Relaxed surfaces of ZnAsK (P4/nmm)

Miller indices refer to the conventional cell with roughly a = 4.3 Å, c = 7.7 Å. A slab's termination, or an adsorbate's site, needn't be the most stable one. Unless it was free, the lattice is the bulk crystal's, which may come from another functional.

A (001) slab (4 As, 4 K and 4 Zn atoms), relaxed in r2SCAN:
12
Lattice="4.3114 0 0 0 4.3114 0 0 0 28.7497" pbc="T T F"
K 3.234 3.234 7.774
As 1.078 1.078 9.015
Zn 3.234 1.078 10.47
Zn 1.078 3.234 10.47
As 3.234 3.234 11.927
K 1.078 1.078 13.158
K 3.234 3.234 15.592
As 1.078 1.078 16.823
Zn 3.234 1.078 18.28
Zn 1.078 3.234 18.28
As 3.234 3.234 19.735
K 1.078 1.078 20.976
